Relaxed structures from a DFT study of an adlayer of SiCl on Ni/Si-terminated NiSi(010) (axes b < a < c)

They can include metastable forms and reference structures, such as a clean host or a free molecule. Learned potentials proposed many of the starting structures, and made any amorphous part.

A slab (Cl10Ni40Si50), relaxed in rev-vdW-DF2 with the first 32 atoms held:
100
Lattice="11.2008 0 0 -5.6004 10.3126 0 0 0 25" pbc="T T F"
Ni 1.742 0.04 6
Ni 7.342 0.04 6
Si -0.473 0.931 6
Si 5.128 0.931 6
Ni 1.058 2.618 6
Ni 6.659 2.618 6
Si 3.273 3.509 6
Si 8.873 3.509 6
Ni 1.742 5.196 6
Ni 7.343 5.196 6
Si -0.473 6.087 6
Si 5.128 6.087 6
Ni 1.058 7.774 6
Ni 6.659 7.774 6
Si -2.328 8.666 6
Si 3.273 8.666 6
Si 2.328 1.647 7.682
Si 7.928 1.647 7.682
Ni -1.058 2.538 7.682
Ni 4.542 2.538 7.682
Si 0.473 4.225 7.682
Si 6.073 4.225 7.682
Ni -1.742 5.117 7.682
Ni 3.858 5.117 7.682
Si -3.273 6.803 7.682
Si 2.328 6.803 7.682
Ni -1.058 7.695 7.682
Ni 4.542 7.695 7.682
Si 0.473 9.382 7.682
Si 6.073 9.382 7.682
Ni -1.742 10.273 7.682
Ni 3.858 10.273 7.682
Si 5.118 0.949 9.344
Si 3.26 3.527 9.334
Si 5.163 6.099 9.317
Si -2.364 8.687 9.32
Ni 1.712 0.063 9.364
Ni 7.348 0.064 9.36
Si 10.682 0.95 9.408
Ni 1.031 2.62 9.367
Ni 6.687 2.605 9.36
Si 8.916 3.487 9.413
Ni 1.731 5.212 9.416
Ni 7.373 5.176 9.355
Si -0.481 6.085 9.365
Ni 1.06 7.792 9.367
Ni 6.661 7.803 9.358
Si 3.304 8.719 9.359
Si 0.362 9.414 10.924
Si 2.354 1.691 10.984
Ni 4.549 2.542 11.008
Si 0.41 4.183 11.019
Si 6.06 4.191 10.955
Ni 3.891 5.149 10.988
Si -3.272 6.782 10.992
Si 2.459 6.898 10.965
Ni -1.127 7.679 10.97
Ni 4.623 7.71 11.005
Ni -1.797 10.276 11.015
Si 7.914 1.613 11.106
Ni -1.724 5.087 11.114
Si 6.094 9.4 11.089
Ni -1.084 2.529 11.235
Ni 3.876 10.276 11.172
Ni 1.76 5.256 12.408
Ni 1.047 7.805 12.424
Ni 7.217 5.16 12.622
Ni 1.766 0.103 12.711
Ni 1.264 2.706 12.734
Si 5.09 6.099 12.734
Si 3.131 8.716 12.72
Ni 1.445 10.282 12.743
Si -0.371 0.961 12.841
Si 4.97 1.062 12.815
Ni 6.707 2.572 12.781
Si 3.448 3.707 12.784
Ni 6.789 7.714 12.753
Si -2.236 8.775 12.838
Si 8.815 3.615 12.931
Si -0.469 6.245 12.854
Si -2.656 6.448 13.898
Si -0.106 8.951 13.946
Si 2.961 1.553 14.002
Si 5.551 4.036 14.029
Si 0.86 4.477 14.269
Si 4.595 7.792 14.29
Si -4.782 9.344 14.388
Si 7.495 1.27 14.495
Si 9.776 1.183 14.971
Si -1.079 3.444 14.984
Cl 1.857 5.141 15.945
Cl -2.823 6.484 15.945
Cl 3.019 1.871 16.044
Cl 5.598 4.413 16.048
Cl 0.013 8.485 15.956
Cl 4.134 7.457 16.277
Cl -4.018 9.319 16.291
Cl 6.588 1.297 16.355
Cl 9.957 0.433 16.889
Cl -1.43 3.917 16.983

A slab (Cl12Ni40Si52), relaxed in rev-vdW-DF2 with the first 32 atoms held:
104
Lattice="11.2008 0 0 -5.6004 10.3126 0 0 0 25" pbc="T T F"
Ni 1.742 0.04 6
Ni 7.342 0.04 6
Si -0.473 0.931 6
Si 5.128 0.931 6
Ni 1.058 2.618 6
Ni 6.659 2.618 6
Si 3.273 3.509 6
Si 8.873 3.509 6
Ni 1.742 5.196 6
Ni 7.343 5.196 6
Si -0.473 6.087 6
Si 5.128 6.087 6
Ni 1.058 7.774 6
Ni 6.659 7.774 6
Si -2.328 8.666 6
Si 3.273 8.666 6
Si 2.328 1.647 7.682
Si 7.928 1.647 7.682
Ni -1.058 2.538 7.682
Ni 4.542 2.538 7.682
Si 0.473 4.225 7.682
Si 6.073 4.225 7.682
Ni -1.742 5.117 7.682
Ni 3.858 5.117 7.682
Si -3.273 6.803 7.682
Si 2.328 6.803 7.682
Ni -1.058 7.695 7.682
Ni 4.542 7.695 7.682
Si 0.473 9.382 7.682
Si 6.073 9.382 7.682
Ni -1.742 10.273 7.682
Ni 3.858 10.273 7.682
Ni 1.751 0.035 9.349
Si 5.149 0.914 9.345
Ni 1.041 2.623 9.342
Si 3.259 3.51 9.325
Si -0.483 6.105 9.35
Si 5.156 6.134 9.32
Si -2.328 8.664 9.34
Ni 7.334 0.046 9.406
Si -0.472 0.941 9.351
Ni 6.667 2.603 9.367
Si 8.851 3.482 9.371
Ni 1.733 5.211 9.367
Ni 7.353 5.207 9.372
Ni 1.05 7.803 9.379
Ni 6.669 7.806 9.375
Si 3.279 8.693 9.358
Si 2.387 1.661 10.929
Si 0.371 4.213 10.943
Ni 3.861 5.141 10.936
Ni 4.547 2.526 10.994
Si 6.043 4.184 10.951
Ni -1.787 5.107 11.016
Si 2.364 6.84 10.98
Ni -1.071 7.687 11.02
Ni -1.732 10.256 11.014
Ni 3.894 10.27 11.019
Ni -1.14 2.513 11.113
Si -3.299 6.836 11.072
Ni 4.549 7.719 11.076
Si 0.493 9.407 11.133
Si 6.084 9.394 11.061
Si 7.883 1.548 11.159
Ni 1.76 0.108 12.621
Ni 1.174 2.642 12.579
Ni 7.238 5.117 12.618
Ni 1.66 5.167 12.554
Ni 6.603 2.542 12.737
Si 5.141 6.102 12.65
Ni 1.16 7.697 12.685
Si -0.463 1.003 12.778
Si 4.879 1.015 12.833
Si 3.396 3.736 12.772
Si -0.577 6.207 12.833
Si -2.277 8.762 12.773
Si 3.225 8.918 12.822
Ni 6.771 7.793 12.927
Si 8.855 3.56 12.97
Ni 1.311 10.187 13.281
Si -0.06 4.035 13.862
Si 2.817 1.64 13.964
Si 5.482 4.074 13.955
Si -2.731 6.379 13.982
Si 2.69 6.457 14.034
Si -0.296 8.713 14.086
Si 4.851 7.894 14.286
Si -4.486 9.624 14.586
Si 6.804 1.645 14.791
Si 2.771 10.12 15.136
Si 10.493 0.759 15.3
Si 8.909 2.544 15.487
Cl 2.53 2.289 15.908
Cl -0.077 4.287 15.953
Cl 5.401 4.463 15.973
Cl -2.912 6.109 16.013
Cl 2.373 6.164 16.045
Cl -0.35 8.146 16.059
Cl -3.239 9.319 16.206
Cl 5.513 1.282 16.372
Cl 5.078 7.66 16.354
Cl 2.348 9.445 17.04
Cl -0.203 0.817 17.368
Cl 8.419 3.071 17.442

A slab (Cl12Ni40Si52), relaxed in rev-vdW-DF2 with the first 32 atoms held:
104
Lattice="11.2008 0 0 -5.6004 10.3126 0 0 0 25" pbc="T T F"
Ni 1.742 0.04 6
Ni 7.342 0.04 6
Si -0.473 0.931 6
Si 5.128 0.931 6
Ni 1.058 2.618 6
Ni 6.659 2.618 6
Si 3.273 3.509 6
Si 8.873 3.509 6
Ni 1.742 5.196 6
Ni 7.343 5.196 6
Si -0.473 6.087 6
Si 5.128 6.087 6
Ni 1.058 7.774 6
Ni 6.659 7.774 6
Si -2.328 8.666 6
Si 3.273 8.666 6
Si 2.328 1.647 7.682
Si 7.928 1.647 7.682
Ni -1.058 2.538 7.682
Ni 4.542 2.538 7.682
Si 0.473 4.225 7.682
Si 6.073 4.225 7.682
Ni -1.742 5.117 7.682
Ni 3.858 5.117 7.682
Si -3.273 6.803 7.682
Si 2.328 6.803 7.682
Ni -1.058 7.695 7.682
Ni 4.542 7.695 7.682
Si 0.473 9.382 7.682
Si 6.073 9.382 7.682
Ni -1.742 10.273 7.682
Ni 3.858 10.273 7.682
Si 5.16 0.926 9.326
Ni 1.016 2.587 9.344
Si 3.219 3.503 9.285
Ni 1.718 5.197 9.334
Si -0.48 6.1 9.329
Si 5.166 6.159 9.34
Si -2.354 8.683 9.325
Ni 1.708 0.037 9.38
Ni 7.377 0.055 9.355
Si 10.685 0.903 9.412
Ni 6.687 2.615 9.388
Si 8.87 3.48 9.381
Ni 7.362 5.22 9.377
Ni 1.063 7.802 9.379
Ni 6.667 7.831 9.4
Si 3.34 8.713 9.393
Si 2.392 1.641 10.931
Ni 4.543 2.557 10.906
Si 0.363 4.2 10.911
Si 6.027 4.248 10.948
Ni 3.867 5.093 10.87
Si 2.446 6.803 10.882
Ni -1.79 5.12 10.988
Ni -1.072 7.697 10.961
Si 0.455 9.431 10.986
Ni -1.731 10.265 11.005
Si 7.931 1.577 11.132
Ni -1.109 2.499 11.148
Si -3.291 6.875 11.084
Ni 4.579 7.707 11.14
Si -5.048 9.339 11.215
Ni 3.897 10.252 11.198
Ni 1.12 7.711 12.424
Ni 1.656 5.175 12.48
Ni 6.626 2.625 12.646
Ni 1.249 2.652 12.582
Ni 7.223 5.187 12.611
Si 3.406 3.748 12.704
Si -0.513 6.182 12.721
Ni 1.839 0.09 12.796
Si -0.298 0.997 12.778
Si 4.918 1.124 12.755
Si -2.083 8.798 12.812
Ni 7.073 0.022 12.852
Si 3.15 8.723 12.866
Si 8.903 3.718 13.01
Si 5.163 6.488 13.078
Ni -4.121 7.765 13.135
Si 2.883 6.396 13.845
Si 0.046 4.034 13.857
Si 5.49 4.153 13.867
Si 2.924 1.704 13.977
Si -2.532 6.303 13.975
Si -0.004 8.906 13.953
Si 6.908 1.402 14.628
Si -3.92 9.538 14.829
Si 10.161 0.984 15
Si 3.803 9.153 15.146
Si 5.726 7.852 15.19
Si 8.675 2.704 15.351
Cl 0.18 8.022 15.806
Cl 2.99 2.454 15.895
Cl 0.218 4.285 15.909
Cl 5.75 4.326 15.916
Cl 2.87 6.081 15.897
Cl -2.477 6.057 16.017
Cl 5.807 1.001 16.337
Cl -2.565 9.437 16.381
Cl 0.311 0.982 16.616
Cl 2.916 9.137 17.02
Cl 5.991 7.296 17.174
Cl 8.613 3.028 17.406

A slab (Cl12Ni40Si52), relaxed in rev-vdW-DF2 with the first 32 atoms held:
104
Lattice="11.2008 0 0 -5.6004 10.3126 0 0 0 25" pbc="T T F"
Ni 1.742 0.04 6
Ni 7.342 0.04 6
Si -0.473 0.931 6
Si 5.128 0.931 6
Ni 1.058 2.618 6
Ni 6.659 2.618 6
Si 3.273 3.509 6
Si 8.873 3.509 6
Ni 1.742 5.196 6
Ni 7.343 5.196 6
Si -0.473 6.087 6
Si 5.128 6.087 6
Ni 1.058 7.774 6
Ni 6.659 7.774 6
Si -2.328 8.666 6
Si 3.273 8.666 6
Si 2.328 1.647 7.682
Si 7.928 1.647 7.682
Ni -1.058 2.538 7.682
Ni 4.542 2.538 7.682
Si 0.473 4.225 7.682
Si 6.073 4.225 7.682
Ni -1.742 5.117 7.682
Ni 3.858 5.117 7.682
Si -3.273 6.803 7.682
Si 2.328 6.803 7.682
Ni -1.058 7.695 7.682
Ni 4.542 7.695 7.682
Si 0.473 9.382 7.682
Si 6.073 9.382 7.682
Ni -1.742 10.273 7.682
Ni 3.858 10.273 7.682
Ni 1.739 0.02 9.341
Ni 7.361 0.032 9.346
Si -0.455 0.921 9.334
Si 5.161 0.936 9.313
Si 8.857 3.531 9.328
Si 3.275 3.558 9.341
Ni 1.054 2.646 9.36
Ni 6.655 2.656 9.359
Ni 1.746 5.226 9.37
Ni 7.335 5.222 9.375
Si -0.484 6.109 9.356
Si 5.103 6.097 9.393
Ni 1.063 7.772 9.405
Ni 6.655 7.772 9.388
Si -2.335 8.642 9.353
Si 3.28 8.652 9.363
Si 2.362 1.614 10.923
Si 7.971 1.65 10.955
Ni -1.047 2.536 10.951
Ni 4.582 2.549 10.963
Si 0.488 4.265 11.043
Ni -1.731 5.097 11.034
Si 0.429 9.412 10.992
Ni -1.732 10.277 10.991
Ni 3.863 10.26 11.04
Si 6.112 4.252 11.088
Ni 3.883 5.103 11.146
Si -3.284 6.774 11.098
Si 2.347 6.787 11.098
Ni -1.081 7.697 11.083
Ni 4.517 7.695 11.092
Si 6.047 9.39 11.066
Ni 1.111 2.576 12.524
Si -2.459 8.78 12.619
Ni 7.208 0.072 12.687
Ni 6.785 2.582 12.657
Si 3.253 3.374 12.658
Si -0.465 6.115 12.741
Ni 1.039 7.825 12.652
Ni 6.672 7.808 12.69
Ni 1.625 0.102 12.76
Si -0.566 1.041 12.805
Si 5.062 1.073 12.776
Si 8.998 3.563 12.806
Ni 7.345 5.152 12.846
Si 5.173 6.188 12.835
Si 3.235 8.815 12.775
Ni 1.688 5.132 12.908
Si 8.538 1.399 13.938
Si 3.008 1.356 13.977
Si -0.049 3.803 13.98
Si 5.871 3.861 14.215
Si 3.642 5.08 14.308
Si 0.296 9.446 14.295
Si -2.283 5.921 14.364
Si 1.754 6.818 14.547
Si -5.112 9.916 14.61
Si -1.633 8.187 14.713
Si 5.816 7.613 14.869
Si 3.618 8.127 15.069
Cl 8.807 1.7 15.952
Cl 3.334 1.798 15.957
Cl 0.447 3.526 15.953
Cl 6.221 3.539 16.213
Cl 0.585 10.243 16.182
Cl -2.174 5.174 16.295
Cl 0.64 6.725 16.311
Cl 3.473 5.051 16.412
Cl 0.513 0.369 16.527
Cl -2.366 8.85 16.528
Cl 6.341 6.866 16.714
Cl 3.339 8.823 17

A slab (Cl12Ni40Si52), relaxed in rev-vdW-DF2 with the first 32 atoms held:
104
Lattice="11.2008 0 0 -5.6004 10.3126 0 0 0 25" pbc="T T F"
Ni 1.742 0.04 6
Ni 7.342 0.04 6
Si -0.473 0.931 6
Si 5.128 0.931 6
Ni 1.058 2.618 6
Ni 6.659 2.618 6
Si 3.273 3.509 6
Si 8.873 3.509 6
Ni 1.742 5.196 6
Ni 7.343 5.196 6
Si -0.473 6.087 6
Si 5.128 6.087 6
Ni 1.058 7.774 6
Ni 6.659 7.774 6
Si -2.328 8.666 6
Si 3.273 8.666 6
Si 2.328 1.647 7.682
Si 7.928 1.647 7.682
Ni -1.058 2.538 7.682
Ni 4.542 2.538 7.682
Si 0.473 4.225 7.682
Si 6.073 4.225 7.682
Ni -1.742 5.117 7.682
Ni 3.858 5.117 7.682
Si -3.273 6.803 7.682
Si 2.328 6.803 7.682
Ni -1.058 7.695 7.682
Ni 4.542 7.695 7.682
Si 0.473 9.382 7.682
Si 6.073 9.382 7.682
Ni -1.742 10.273 7.682
Ni 3.858 10.273 7.682
Ni 1.751 0.036 9.35
Si 5.149 0.915 9.345
Ni 1.041 2.625 9.342
Si 3.26 3.512 9.325
Si -0.483 6.105 9.349
Si 5.157 6.134 9.32
Si -2.329 8.665 9.34
Ni 7.334 0.047 9.405
Si -0.471 0.941 9.35
Ni 6.667 2.604 9.367
Si 8.851 3.483 9.371
Ni 1.734 5.212 9.367
Ni 7.354 5.208 9.372
Ni 1.05 7.803 9.378
Ni 6.669 7.807 9.376
Si 3.278 8.693 9.357
Si 2.388 1.663 10.929
Si 0.373 4.216 10.943
Ni 3.863 5.143 10.938
Ni 4.547 2.529 10.994
Si 6.046 4.185 10.953
Ni -1.786 5.108 11.017
Si 2.364 6.84 10.98
Ni -1.071 7.688 11.02
Ni -1.731 10.257 11.014
Ni 3.893 10.27 11.018
Ni -1.138 2.515 11.111
Si -3.298 6.838 11.072
Ni 4.548 7.72 11.077
Si 0.493 9.407 11.132
Si 6.084 9.395 11.062
Si 7.883 1.55 11.159
Ni 1.762 0.111 12.62
Ni 1.172 2.643 12.577
Ni 7.242 5.119 12.62
Ni 1.663 5.168 12.554
Si 5.146 6.105 12.649
Ni 6.602 2.544 12.736
Ni 1.16 7.7 12.684
Si -0.464 1.001 12.776
Si 4.879 1.019 12.832
Si 3.399 3.739 12.775
Si -0.578 6.213 12.835
Si -2.273 8.765 12.773
Si 3.225 8.918 12.821
Ni 6.774 7.796 12.931
Si 8.859 3.562 12.969
Ni 1.314 10.192 13.282
Si -0.056 4.042 13.858
Si 2.818 1.643 13.964
Si 5.486 4.078 13.957
Si -2.73 6.386 13.986
Si 2.685 6.461 14.036
Si -0.293 8.72 14.088
Si 4.851 7.896 14.285
Si -4.483 9.631 14.586
Si 6.804 1.651 14.791
Si 2.778 10.127 15.135
Si 10.502 0.765 15.31
Si 8.916 2.546 15.476
Cl 2.533 2.298 15.907
Cl -0.072 4.294 15.949
Cl 5.403 4.476 15.974
Cl -2.905 6.121 16.016
Cl 2.368 6.182 16.049
Cl -0.349 8.165 16.065
Cl -3.238 9.328 16.21
Cl 5.516 1.295 16.375
Cl 5.078 7.669 16.355
Cl 2.351 9.459 17.041
Cl -0.199 0.822 17.379
Cl 8.428 3.087 17.427
